Relaxed surfaces of Y3Si4 (Cmcm)

Miller indices refer to the conventional cell with roughly a = 4.0 Å, b = 10.5 Å, c = 13.7 Å. A slab's termination, or an adsorbate's site, needn't be the most stable one. Unless it was free, the lattice is the bulk crystal's, which may come from another functional.

A (001) slab (16 Si and 12 Y atoms), relaxed in RPBE:
28
Lattice="5.6699 0 0 2.8357 7.4996 0 0 0 29.143" pbc="T T F"
Si 0.239 0.079 8.169
Y 3.167 1.065 8.922
Si 6.092 2.316 9.039
Y 7.365 5.027 9.06
Si 4.604 5.992 9.084
Si 1.774 2.762 11.035
Y 4.539 3.836 11.097
Si 5.932 6.565 11.098
Y 0.255 0.119 11.181
Si 6.006 2.318 13.099
Si 4.613 5.981 13.113
Y 3.15 1.185 13.224
Y 7.425 4.943 13.186
Si 0.17 0.07 14.365
Si 4.083 3.68 14.778
Y 1.103 2.565 15.919
Si 3.916 1.431 16.044
Si 2.476 5.268 16.03
Y 5.333 6.306 15.957
Y 3.998 3.631 17.962
Si 6.827 4.685 18.045
Y 8.22 7.413 18.046
Si 2.479 0.988 18.108
Si 3.83 1.434 20.104
Si 2.485 5.258 20.059
Y 5.393 6.222 20.083
Y 1.086 2.684 20.221
Si 4.014 3.67 20.974

A (001) slab with O added as an adsorbate (1 O, 32 Si and 24 Y atoms), relaxed in RPBE with the first 30 atoms held:
57
Lattice="2.8357 7.4996 0 -8.504 7.4996 0 0 0 29.143" pbc="T T F"
Si -8.265 7.579 6.919
Si -2.596 7.579 6.919
Y -5.337 8.565 7.672
Y 0.333 8.565 7.672
Si 0.423 2.316 7.789
Y -3.975 5.027 7.81
Y 1.695 5.027 7.81
Si -6.736 5.992 7.834
Si -1.066 5.992 7.834
Si -2.412 9.816 7.789
Y -1.131 3.836 9.847
Si -5.408 6.565 9.848
Si 0.262 6.565 9.848
Si -6.73 10.261 9.785
Si -1.06 10.261 9.785
Y -3.965 11.336 9.847
Y -8.249 7.618 9.931
Y -2.58 7.618 9.931
Si 0.336 2.318 11.849
Si -2.498 9.818 11.849
Y -3.914 4.943 11.936
Y 1.755 4.943 11.936
Si -6.727 5.981 11.863
Si -1.057 5.981 11.863
Y -5.354 8.685 11.974
Y 0.316 8.685 11.974
Si -8.334 7.569 13.115
Si -2.664 7.569 13.115
Si -1.587 3.68 13.528
Si -4.421 11.18 13.528
Y -6.005 6.297 14.692
Y -0.346 6.298 14.713
Y -7.416 10.06 14.654
Y -1.738 10.06 14.679
Si -3.195 5.262 14.795
Si -4.611 8.933 14.817
Si 1.069 8.931 14.799
Si -6.042 12.763 14.784
Y -1.681 3.625 16.725
Y -4.527 11.159 16.696
Si -4.509 4.702 16.808
Si 1.149 4.65 16.818
Y -3.123 7.409 16.819
Y 2.551 7.399 16.773
Si -6.016 8.486 16.788
Si -0.361 8.478 16.867
Si -3.194 5.256 18.805
Si -6.034 12.741 18.814
Y -0.272 6.206 18.86
Y -5.993 6.317 18.904
Si 0.994 8.917 18.852
Si -4.578 9.016 18.884
Y -7.34 10.014 19.045
Y -1.737 10.176 19.017
Si -1.664 3.645 19.74
Si -4.383 11.251 19.725
O -5.905 8.37 19.838

A (001) slab with O added as an adsorbate (1 O, 32 Si and 24 Y atoms), relaxed in RPBE with the first 30 atoms held:
57
Lattice="2.8357 7.4996 0 -8.504 7.4996 0 0 0 29.143" pbc="T T F"
Si -8.265 7.579 6.919
Si -2.596 7.579 6.919
Y -5.337 8.565 7.672
Y 0.333 8.565 7.672
Si 0.423 2.316 7.789
Y -3.975 5.027 7.81
Y 1.695 5.027 7.81
Si -6.736 5.992 7.834
Si -1.066 5.992 7.834
Si -2.412 9.816 7.789
Y -1.131 3.836 9.847
Si -5.408 6.565 9.848
Si 0.262 6.565 9.848
Si -6.73 10.261 9.785
Si -1.06 10.261 9.785
Y -3.965 11.336 9.847
Y -8.249 7.618 9.931
Y -2.58 7.618 9.931
Si 0.336 2.318 11.849
Si -2.498 9.818 11.849
Y -3.914 4.943 11.936
Y 1.755 4.943 11.936
Si -6.727 5.981 11.863
Si -1.057 5.981 11.863
Y -5.354 8.685 11.974
Y 0.316 8.685 11.974
Si -8.334 7.569 13.115
Si -2.664 7.569 13.115
Si -1.587 3.68 13.528
Si -4.421 11.18 13.528
Y -5.997 6.313 14.705
Y -0.322 6.299 14.696
Y -7.394 10.072 14.661
Y -1.723 10.065 14.67
Si -3.18 5.269 14.776
Si -4.578 8.935 14.788
Si 1.08 8.942 14.794
Si -6.027 12.77 14.766
Y -1.71 3.611 16.738
Y -4.487 11.14 16.708
Si -4.521 4.692 16.784
Si 1.155 4.685 16.812
Y -3.105 7.427 16.783
Y 2.569 7.43 16.768
Si -6.007 8.517 16.862
Si -0.347 8.451 16.859
Si -3.197 5.286 18.723
Si -5.938 12.806 18.729
Y -5.922 6.264 18.828
Si 1.021 8.865 18.802
Si -4.663 8.955 18.871
Y -0.219 6.126 18.963
Y -1.737 10.18 19.019
Y -7.414 10.305 19.096
Si -4.488 11.198 19.729
Si -2.046 3.525 20.001
O -0.451 4.116 20.201

A (010) slab with O added as an adsorbate (1 O, 32 Si and 24 Y atoms), relaxed in RPBE with the first 30 atoms held:
57
Lattice="8.0173 0 0 0 13.843 0 0 0 25.9075" pbc="T T F"
Y 0 10.382 6.685
Y 4.009 10.382 6.772
Si 0 7.354 6.907
Si 0 13.41 6.907
Si 2.037 8.446 7.528
Si 5.98 8.446 7.528
Si 2.037 12.319 7.528
Si 5.98 12.319 7.528
Y 1.908 1.355 8.366
Y 6.109 1.355 8.366
Y 1.908 5.566 8.366
Y 6.109 5.566 8.366
Si 4.009 3.461 8.886
Si 0 3.461 9.023
Si 1.992 10.382 9.055
Si 6.026 10.382 9.055
Y 0 8.314 9.831
Y 4.009 8.292 9.831
Y 0 12.451 9.831
Y 4.009 12.473 9.831
Si 4.009 1.492 10.449
Si 4.009 5.43 10.449
Si 0 1.466 10.574
Si 0 5.455 10.574
Y 2.024 3.461 11.338
Y 5.994 3.461 11.338
Si 1.985 0 11.704
Si 6.032 0 11.704
Si 1.985 6.921 11.704
Si 6.032 6.921 11.704
Y 2.039 10.404 12.077
Y 5.978 10.404 12.077
Si 0 8.384 12.801
Si 0 12.396 12.867
Si 4.009 8.425 12.966
Si 4.009 12.36 13.043
Y 0 1.42 13.587
Y 4.009 1.362 13.553
Y 0 5.542 13.574
Y 4.009 5.555 13.567
Si 1.991 3.477 14.344
Si 6.027 3.477 14.344
Si 0 10.325 14.304
Si 4.009 10.395 14.594
Y 1.911 8.27 15.035
Y 6.106 8.27 15.035
Y 1.805 12.437 15.177
Y 6.213 12.437 15.177
Si 2.071 1.534 15.808
Si 5.947 1.534 15.808
Si 2.031 5.412 15.866
Si 5.987 5.412 15.866
Y 4.009 3.47 16.64
Si 0 6.49 16.551
O 0 12.866 16.605
Y 0 3.475 16.725
Si 0 0.701 16.881

A (010) slab with O added as an adsorbate (1 O, 32 Si and 24 Y atoms), relaxed in RPBE with the first 30 atoms held:
57
Lattice="8.0173 0 0 0 13.843 0 0 0 25.9075" pbc="T T F"
Y 0 10.382 6.685
Y 4.009 10.382 6.772
Si 0 7.354 6.907
Si 0 13.41 6.907
Si 2.037 8.446 7.528
Si 5.98 8.446 7.528
Si 2.037 12.319 7.528
Si 5.98 12.319 7.528
Y 1.908 1.355 8.366
Y 6.109 1.355 8.366
Y 1.908 5.566 8.366
Y 6.109 5.566 8.366
Si 4.009 3.461 8.886
Si 0 3.461 9.023
Si 1.992 10.382 9.055
Si 6.026 10.382 9.055
Y 0 8.314 9.831
Y 4.009 8.292 9.831
Y 0 12.451 9.831
Y 4.009 12.473 9.831
Si 4.009 1.492 10.449
Si 4.009 5.43 10.449
Si 0 1.466 10.574
Si 0 5.455 10.574
Y 2.024 3.461 11.338
Y 5.994 3.461 11.338
Si 1.985 0 11.704
Si 6.032 0 11.704
Si 1.985 6.921 11.704
Si 6.032 6.921 11.704
Y 2.042 10.36 12.108
Y 5.976 10.36 12.108
Si 0 12.356 12.836
Si 4.009 12.444 12.838
Si 0 8.388 12.904
Si 4.009 8.368 12.856
Y 0 1.388 13.574
Y 4.009 1.417 13.584
Y 0 5.542 13.583
Y 4.009 5.519 13.565
Si 1.977 3.461 14.356
Si 6.04 3.461 14.356
Si 0 10.377 14.416
Si 4.009 10.448 14.682
Y 1.939 12.512 15.017
Y 6.079 12.512 15.017
Y 2.055 8.295 15.156
Y 5.962 8.295 15.156
Si 2.034 1.531 15.879
Si 5.984 1.531 15.879
Si 2.034 5.383 15.864
Si 5.984 5.383 15.864
O 4.009 9.09 15.897
Si 0 0.432 16.501
Si 0 6.47 16.537
Y 4.009 3.461 16.637
Y 0 3.464 16.73

A (010) slab (32 Si and 24 Y atoms), relaxed in RPBE with the first 30 atoms held:
56
Lattice="8.0173 0 0 0 13.843 0 0 0 25.9075" pbc="T T F"
Y 0 10.382 6.685
Y 4.009 10.382 6.772
Si 0 7.354 6.907
Si 0 13.41 6.907
Si 2.037 8.446 7.528
Si 5.98 8.446 7.528
Si 2.037 12.319 7.528
Si 5.98 12.319 7.528
Y 1.908 1.355 8.366
Y 6.109 1.355 8.366
Y 1.908 5.566 8.366
Y 6.109 5.566 8.366
Si 4.009 3.461 8.886
Si 0 3.461 9.023
Si 1.992 10.382 9.055
Si 6.026 10.382 9.055
Y 0 8.314 9.831
Y 4.009 8.292 9.831
Y 0 12.451 9.831
Y 4.009 12.473 9.831
Si 4.009 1.492 10.449
Si 4.009 5.43 10.449
Si 0 1.466 10.574
Si 0 5.455 10.574
Y 2.024 3.461 11.338
Y 5.994 3.461 11.338
Si 1.985 0 11.704
Si 6.032 0 11.704
Si 1.985 6.921 11.704
Si 6.032 6.921 11.704
Y 2.026 10.382 12.072
Y 5.992 10.382 12.072
Si 0 8.388 12.835
Si 0 12.375 12.835
Si 4.009 8.412 12.962
Si 4.009 12.353 12.962
Y 0 1.389 13.578
Y 4.009 1.373 13.576
Y 0 5.531 13.577
Y 4.009 5.551 13.578
Si 1.991 3.461 14.353
Si 6.026 3.461 14.353
Si 0 10.382 14.383
Si 4.009 10.383 14.526
Y 1.91 8.279 15.042
Y 6.107 8.279 15.042
Y 1.908 12.487 15.043
Y 6.109 12.487 15.043
Si 2.035 1.525 15.883
Si 5.982 1.525 15.883
Si 2.036 5.4 15.88
Si 5.981 5.4 15.88
Si 0 0.429 16.509
Si 0 6.487 16.503
Y 4.009 3.464 16.635
Y 0 3.461 16.719

A (001) slab with O added as an adsorbate (1 O, 16 Si and 12 Y atoms), relaxed in RPBE with the first 23 atoms held:
29
Lattice="5.6699 0 0 -2.8341 7.4996 0 0 0 29.143" pbc="T T F"
Si 0.239 0.079 6.919
Y 3.167 1.065 7.672
Si 0.423 2.316 7.789
Y 1.695 5.027 7.81
Si -1.066 5.992 7.834
Si 1.774 2.762 9.785
Y -1.131 3.836 9.847
Si 0.262 6.565 9.848
Y 0.255 0.119 9.931
Si 0.336 2.318 11.849
Y 1.755 4.943 11.936
Si -1.057 5.981 11.863
Y 3.15 1.185 11.974
Si 0.17 0.07 13.115
Si 4.083 3.68 13.528
Y 1.103 2.565 14.669
Y -0.337 6.306 14.707
Si 3.916 1.431 14.794
Si 2.476 5.268 14.78
Y 3.998 3.631 16.712
Si 1.157 4.685 16.795
Y 2.55 7.413 16.796
Si 2.479 0.988 16.858
Si 2.471 5.24 18.793
Si 3.941 1.493 18.932
Y -0.312 6.29 18.93
Y 1.2 2.533 19.116
Si 4.125 3.725 19.742
O 2.634 0.818 19.88

A (001) slab with O added as an adsorbate (1 O, 16 Si and 12 Y atoms), relaxed in RPBE with the first 23 atoms held:
29
Lattice="5.6699 0 0 -2.8341 7.4996 0 0 0 29.143" pbc="T T F"
Si 0.239 0.079 6.919
Y 3.167 1.065 7.672
Si 0.423 2.316 7.789
Y 1.695 5.027 7.81
Si -1.066 5.992 7.834
Si 1.774 2.762 9.785
Y -1.131 3.836 9.847
Si 0.262 6.565 9.848
Y 0.255 0.119 9.931
Si 0.336 2.318 11.849
Y 1.755 4.943 11.936
Si -1.057 5.981 11.863
Y 3.15 1.185 11.974
Si 0.17 0.07 13.115
Si 4.083 3.68 13.528
Y 1.103 2.565 14.669
Y -0.337 6.306 14.707
Si 3.916 1.431 14.794
Si 2.476 5.268 14.78
Y 3.998 3.631 16.712
Si 1.157 4.685 16.795
Y 2.55 7.413 16.796
Si 2.479 0.988 16.858
Si 2.545 5.293 18.674
Si 3.838 1.392 18.825
Y -0.206 6.155 18.96
Y 1.067 2.776 19.111
Si 3.641 3.559 20.021
O -0.434 4.152 20.194

A (001) slab with CO added as an adsorbate (1 C, 1 O, 16 Si and 12 Y atoms), relaxed in RPBE with the first 23 atoms held:
30
Lattice="5.6699 0 0 -2.8341 7.4996 0 0 0 29.143" pbc="T T F"
Si 0.239 0.079 6.919
Y 3.167 1.065 7.672
Si 0.423 2.316 7.789
Y 1.695 5.027 7.81
Si -1.066 5.992 7.834
Si 1.774 2.762 9.785
Y -1.131 3.836 9.847
Si 0.262 6.565 9.848
Y 0.255 0.119 9.931
Si 0.336 2.318 11.849
Y 1.755 4.943 11.936
Si -1.057 5.981 11.863
Y 3.15 1.185 11.974
Si 0.17 0.07 13.115
Si 4.083 3.68 13.528
Y 1.103 2.565 14.669
Y -0.337 6.306 14.707
Si 3.916 1.431 14.794
Si 2.476 5.268 14.78
Y 3.998 3.631 16.712
Si 1.157 4.685 16.795
Y 2.55 7.413 16.796
Si 2.479 0.988 16.858
Si 3.867 1.466 18.791
Si 2.481 5.262 18.777
Y -0.29 6.285 18.929
Y 1.114 2.631 19.073
Si 3.97 3.659 19.743
C 1.475 0.296 20.462
O 0.999 1.148 21.145

A (001) slab with CO added as an adsorbate (1 C, 1 O, 16 Si and 12 Y atoms), relaxed in RPBE with the first 23 atoms held:
30
Lattice="5.6699 0 0 -2.8341 7.4996 0 0 0 29.143" pbc="T T F"
Si 0.239 0.079 6.919
Y 3.167 1.065 7.672
Si 0.423 2.316 7.789
Y 1.695 5.027 7.81
Si -1.066 5.992 7.834
Si 1.774 2.762 9.785
Y -1.131 3.836 9.847
Si 0.262 6.565 9.848
Y 0.255 0.119 9.931
Si 0.336 2.318 11.849
Y 1.755 4.943 11.936
Si -1.057 5.981 11.863
Y 3.15 1.185 11.974
Si 0.17 0.07 13.115
Si 4.083 3.68 13.528
Y 1.103 2.565 14.669
Y -0.337 6.306 14.707
Si 3.916 1.431 14.794
Si 2.476 5.268 14.78
Y 3.998 3.631 16.712
Si 1.157 4.685 16.795
Y 2.55 7.413 16.796
Si 2.479 0.988 16.858
Si 3.91 1.464 18.773
Si 2.48 5.234 18.777
Y -0.279 6.292 18.959
Y 1.131 2.626 19.085
Si 3.974 3.634 19.773
C 1.767 0.83 20.562
O -0.866 7.324 21.181

A (010) slab (32 Si and 24 Y atoms), relaxed in RPBE:
56
Lattice="8.0173 0 0 0 13.843 0 0 0 25.9075" pbc="T T F"
Y 0 10.382 7.935
Y 4.009 10.382 8.022
Si 0 7.354 8.157
Si 0 13.41 8.157
Si 2.037 8.446 8.778
Si 5.98 8.446 8.778
Si 2.037 12.319 8.778
Si 5.98 12.319 8.778
Y 1.908 1.355 9.616
Y 6.109 1.355 9.616
Y 1.908 5.566 9.616
Y 6.109 5.566 9.616
Si 4.009 3.461 10.136
Si 0 3.461 10.273
Si 1.992 10.382 10.305
Si 6.026 10.382 10.305
Y 0 8.314 11.081
Y 4.009 8.292 11.081
Y 0 12.451 11.081
Y 4.009 12.473 11.081
Si 4.009 1.492 11.699
Si 4.009 5.43 11.699
Si 0 1.466 11.824
Si 0 5.455 11.824
Y 2.024 3.461 12.588
Y 5.994 3.461 12.588
Si 1.985 0 12.954
Si 6.032 0 12.954
Si 1.985 6.921 12.954
Si 6.032 6.921 12.954
Y 2.024 10.382 13.32
Y 5.994 10.382 13.32
Si 0 8.388 14.084
Si 0 12.377 14.084
Si 4.009 8.413 14.209
Si 4.009 12.351 14.209
Y 0 1.392 14.827
Y 4.009 1.37 14.826
Y 0 5.529 14.827
Y 4.009 5.551 14.826
Si 1.992 3.461 15.603
Si 6.026 3.461 15.603
Si 0 10.382 15.634
Si 4.009 10.382 15.772
Y 1.908 8.277 16.291
Y 6.109 8.277 16.291
Y 1.908 12.488 16.291
Y 6.109 12.488 16.291
Si 2.037 1.524 17.129
Si 5.98 1.524 17.129
Si 2.037 5.397 17.129
Si 5.98 5.397 17.129
Si 0 0.433 17.75
Si 0 6.489 17.75
Y 4.009 3.461 17.886
Y 0 3.461 17.973

A (010) slab with O added as an adsorbate (1 O, 32 Si and 24 Y atoms), relaxed in RPBE with the first 36 atoms held:
57
Lattice="8.0173 0 0 0 13.843 0 0 0 25.9075" pbc="T T F"
Y 0 10.382 6.685
Y 4.009 10.382 6.772
Si 0 7.354 6.907
Si 0 13.41 6.907
Si 2.037 8.446 7.528
Si 5.98 8.446 7.528
Si 2.037 12.319 7.528
Si 5.98 12.319 7.528
Y 1.908 1.355 8.366
Y 6.109 1.355 8.366
Y 1.908 5.566 8.366
Y 6.109 5.566 8.366
Si 4.009 3.461 8.886
Si 0 3.461 9.023
Si 1.992 10.382 9.055
Si 6.026 10.382 9.055
Y 0 8.314 9.831
Y 4.009 8.292 9.831
Y 0 12.451 9.831
Y 4.009 12.473 9.831
Si 4.009 1.492 10.449
Si 4.009 5.43 10.449
Si 0 1.466 10.574
Si 0 5.455 10.574
Y 2.024 3.461 11.338
Y 5.994 3.461 11.338
Si 1.985 0 11.704
Si 6.032 0 11.704
Si 1.985 6.921 11.704
Si 6.032 6.921 11.704
Y 2.024 10.382 12.07
Y 5.994 10.382 12.07
Si 0 8.388 12.834
Si 0 12.377 12.834
Si 4.009 8.413 12.959
Si 4.009 12.351 12.959
Y 4.035 1.364 13.552
Y 8.007 1.382 13.56
Y 4.006 5.545 13.622
Y 7.988 5.517 13.573
Si 1.986 3.483 14.316
Si 6.045 3.443 14.403
Si 8.005 10.383 14.379
Si 4.009 10.388 14.516
Y 6.092 8.266 15.028
Y 1.915 12.471 15.037
Y 6.113 12.484 15.049
Y 1.904 8.3 15.054
Si 2.058 1.491 15.716
Si 6.035 1.501 15.933
Si 5.959 5.377 15.924
Si 2.039 5.517 15.94
Si 7.976 6.586 16.443
Si 0.067 0.451 16.532
Y 3.959 3.42 16.686
Y 0.144 3.503 16.778
O 2.183 4.511 17.384

A (010) slab with O added as an adsorbate (1 O, 32 Si and 24 Y atoms), relaxed in RPBE with the first 36 atoms held:
57
Lattice="8.0173 0 0 0 13.843 0 0 0 25.9075" pbc="T T F"
Y 0 10.382 6.685
Y 4.009 10.382 6.772
Si 0 7.354 6.907
Si 0 13.41 6.907
Si 2.037 8.446 7.528
Si 5.98 8.446 7.528
Si 2.037 12.319 7.528
Si 5.98 12.319 7.528
Y 1.908 1.355 8.366
Y 6.109 1.355 8.366
Y 1.908 5.566 8.366
Y 6.109 5.566 8.366
Si 4.009 3.461 8.886
Si 0 3.461 9.023
Si 1.992 10.382 9.055
Si 6.026 10.382 9.055
Y 0 8.314 9.831
Y 4.009 8.292 9.831
Y 0 12.451 9.831
Y 4.009 12.473 9.831
Si 4.009 1.492 10.449
Si 4.009 5.43 10.449
Si 0 1.466 10.574
Si 0 5.455 10.574
Y 2.024 3.461 11.338
Y 5.994 3.461 11.338
Si 1.985 0 11.704
Si 6.032 0 11.704
Si 1.985 6.921 11.704
Si 6.032 6.921 11.704
Y 2.024 10.382 12.07
Y 5.994 10.382 12.07
Si 0 8.388 12.834
Si 0 12.377 12.834
Si 4.009 8.413 12.959
Si 4.009 12.351 12.959
Y 4.009 5.564 13.545
Y 0 1.38 13.575
Y 4.009 1.371 13.567
Y 0 5.507 13.579
Si 1.991 3.447 14.34
Si 6.026 3.447 14.34
Si 0 10.442 14.313
Si 4.009 10.364 14.56
Y 1.918 12.494 15.044
Y 6.099 12.494 15.044
Y 1.811 8.324 15.141
Y 6.206 8.324 15.141
Si 2.072 5.392 15.801
Si 5.945 5.392 15.801
Si 2.03 1.514 15.866
Si 5.987 1.514 15.866
Si 0 0.436 16.554
Y 4.009 3.457 16.637
O 8.016 7.906 16.568
Y 0 3.454 16.721
Si 0 6.232 16.864

A (010) slab with CO added as an adsorbate (1 C, 1 O, 32 Si and 24 Y atoms), relaxed in RPBE with the first 36 atoms held:
58
Lattice="8.0173 0 0 0 13.843 0 0 0 25.9075" pbc="T T F"
Y 0 10.382 6.685
Y 4.009 10.382 6.772
Si 0 7.354 6.907
Si 0 13.41 6.907
Si 2.037 8.446 7.528
Si 5.98 8.446 7.528
Si 2.037 12.319 7.528
Si 5.98 12.319 7.528
Y 1.908 1.355 8.366
Y 6.109 1.355 8.366
Y 1.908 5.566 8.366
Y 6.109 5.566 8.366
Si 4.009 3.461 8.886
Si 0 3.461 9.023
Si 1.992 10.382 9.055
Si 6.026 10.382 9.055
Y 0 8.314 9.831
Y 4.009 8.292 9.831
Y 0 12.451 9.831
Y 4.009 12.473 9.831
Si 4.009 1.492 10.449
Si 4.009 5.43 10.449
Si 0 1.466 10.574
Si 0 5.455 10.574
Y 2.024 3.461 11.338
Y 5.994 3.461 11.338
Si 1.985 0 11.704
Si 6.032 0 11.704
Si 1.985 6.921 11.704
Si 6.032 6.921 11.704
Y 2.024 10.382 12.07
Y 5.994 10.382 12.07
Si 0 8.388 12.834
Si 0 12.377 12.834
Si 4.009 8.413 12.959
Si 4.009 12.351 12.959
Y 0.012 1.399 13.561
Y 4.001 1.377 13.591
Y 0.012 5.522 13.562
Y 4.001 5.544 13.591
Si 6.04 3.461 14.35
Si 1.97 3.461 14.365
Si 0.006 10.382 14.384
Si 4.007 10.382 14.518
Y 1.912 8.278 15.043
Y 6.106 8.288 15.045
Y 1.911 12.487 15.043
Y 6.106 12.476 15.044
Si 5.992 1.494 15.826
Si 5.992 5.428 15.827
Si 2.033 1.526 15.872
Si 2.033 5.395 15.873
Si 8.011 0.424 16.468
Si 8.011 6.498 16.467
Y 4.06 3.46 16.745
Y 7.959 3.461 16.803
C 5.807 3.454 18.349
O 6.823 3.453 18.995

A (010) slab with CO added as an adsorbate (1 C, 1 O, 32 Si and 24 Y atoms), relaxed in RPBE with the first 36 atoms held:
58
Lattice="8.0173 0 0 0 13.843 0 0 0 25.9075" pbc="T T F"
Y 0 10.382 6.685
Y 4.009 10.382 6.772
Si 0 7.354 6.907
Si 0 13.41 6.907
Si 2.037 8.446 7.528
Si 5.98 8.446 7.528
Si 2.037 12.319 7.528
Si 5.98 12.319 7.528
Y 1.908 1.355 8.366
Y 6.109 1.355 8.366
Y 1.908 5.566 8.366
Y 6.109 5.566 8.366
Si 4.009 3.461 8.886
Si 0 3.461 9.023
Si 1.992 10.382 9.055
Si 6.026 10.382 9.055
Y 0 8.314 9.831
Y 4.009 8.292 9.831
Y 0 12.451 9.831
Y 4.009 12.473 9.831
Si 4.009 1.492 10.449
Si 4.009 5.43 10.449
Si 0 1.466 10.574
Si 0 5.455 10.574
Y 2.024 3.461 11.338
Y 5.994 3.461 11.338
Si 1.985 0 11.704
Si 6.032 0 11.704
Si 1.985 6.921 11.704
Si 6.032 6.921 11.704
Y 2.024 10.382 12.07
Y 5.994 10.382 12.07
Si 0 8.388 12.834
Si 0 12.377 12.834
Si 4.009 8.413 12.959
Si 4.009 12.351 12.959
Y 4.002 1.341 13.601
Y 0.003 1.362 13.611
Y 0.003 5.559 13.611
Y 4.002 5.58 13.601
Si 7.988 10.382 14.028
Si 1.982 3.461 14.392
Si 6.028 3.461 14.376
Si 4.026 10.382 14.447
Y 6.205 8.459 15.224
Y 6.205 12.305 15.224
Y 1.754 8.564 15.326
Y 1.754 12.201 15.326
Si 2.048 1.49 15.91
Si 5.956 1.504 15.884
Si 2.048 5.432 15.91
Si 5.956 5.417 15.884
C 7.889 10.382 15.925
Si 8.003 0.477 16.562
Si 8.003 6.444 16.562
O 1.113 10.382 16.608
Y 3.999 3.461 16.654
Y 8.014 3.461 16.746

A (001) slab with Si beyond the crystal's formula (9 Si and 6 Y atoms), relaxed in r2SCAN:
15
Lattice="3.9958 0 0 1.9979 5.2625 0 0 0 28.9994" pbc="T T F"
Si 3.996 0.256 8.087
Y 3.996 3.31 8.941
Si 1.998 1.094 9.11
Si 1.998 2.499 11.05
Y 3.996 0.209 11.187
Si 1.998 1.075 13.089
Y 3.996 3.295 13.136
Si 0 0 14.5
Y 1.998 1.967 15.864
Si 3.996 4.188 15.91
Y 1.998 5.053 17.812
Si 3.996 2.763 17.949
Si 3.996 4.168 19.89
Y 1.998 1.952 20.059
Si 1.998 5.007 20.912

A (001) slab (16 Si and 12 Y atoms), relaxed in r2SCAN:
28
Lattice="5.629 0 0 2.7925 7.4712 0 0 0 28.9994" pbc="T T F"
Si 0.357 0.123 8.111
Y 3.26 1.104 8.835
Si 6.172 2.342 8.973
Y 7.403 5.05 8.981
Si 4.669 6.022 9.01
Si 1.873 2.792 10.956
Y 4.617 3.87 11.002
Si 5.98 6.586 11.009
Y 0.359 0.16 11.075
Si 6.059 2.346 12.975
Si 4.672 6.007 12.989
Y 7.463 4.969 13.129
Y 3.227 1.212 13.164
Si 0.343 0.14 14.107
Si 3.867 3.595 14.892
Y 0.984 2.523 15.835
Y 5.169 6.238 15.87
Si 3.781 1.389 16.024
Si 2.331 5.199 16.011
Y 3.852 3.576 17.925
Si 2.338 0.944 18.043
Si 6.652 4.621 17.99
Y 8.015 7.337 17.997
Si 3.668 1.394 20.026
Si 2.334 5.185 19.989
Y 5.229 6.157 20.018
Y 6.579 2.632 20.164
Si 3.853 3.612 20.889

A (001) slab with Si4 beyond the crystal's formula (20 Si and 12 Y atoms), relaxed in r2SCAN:
32
Lattice="5.629 0 0 2.7925 7.4712 0 0 0 31.9284" pbc="T T F"
Si 3.541 1.349 8.477
Si 4.026 3.603 9.506
Si 8.165 7.434 9.496
Y 1.174 2.523 10.317
Y 5.331 6.364 10.276
Si 2.429 5.203 10.491
Si 4.02 1.527 10.8
Si 2.503 0.941 12.521
Si 6.745 4.709 12.474
Y 3.98 3.694 12.619
Y 8.204 7.346 12.617
Si 3.89 1.479 14.505
Si 2.467 5.21 14.531
Y 1.097 2.559 14.595
Y 5.319 6.29 14.628
Si 0 0 15.964
Si 4.211 3.736 15.964
Y 3.102 1.181 17.3
Y 7.324 4.912 17.333
Si 5.954 2.261 17.398
Si 4.531 5.992 17.423
Y 0.217 0.126 19.311
Y 4.441 3.778 19.31
Si 5.919 6.53 19.407
Si 1.676 2.762 19.455
Si 4.402 5.944 21.128
Si 5.993 2.269 21.438
Y 7.247 4.948 21.612
Y 3.091 1.107 21.653
Si 0.257 0.037 22.433
Si 4.396 3.868 22.423
Si 4.88 6.122 23.451
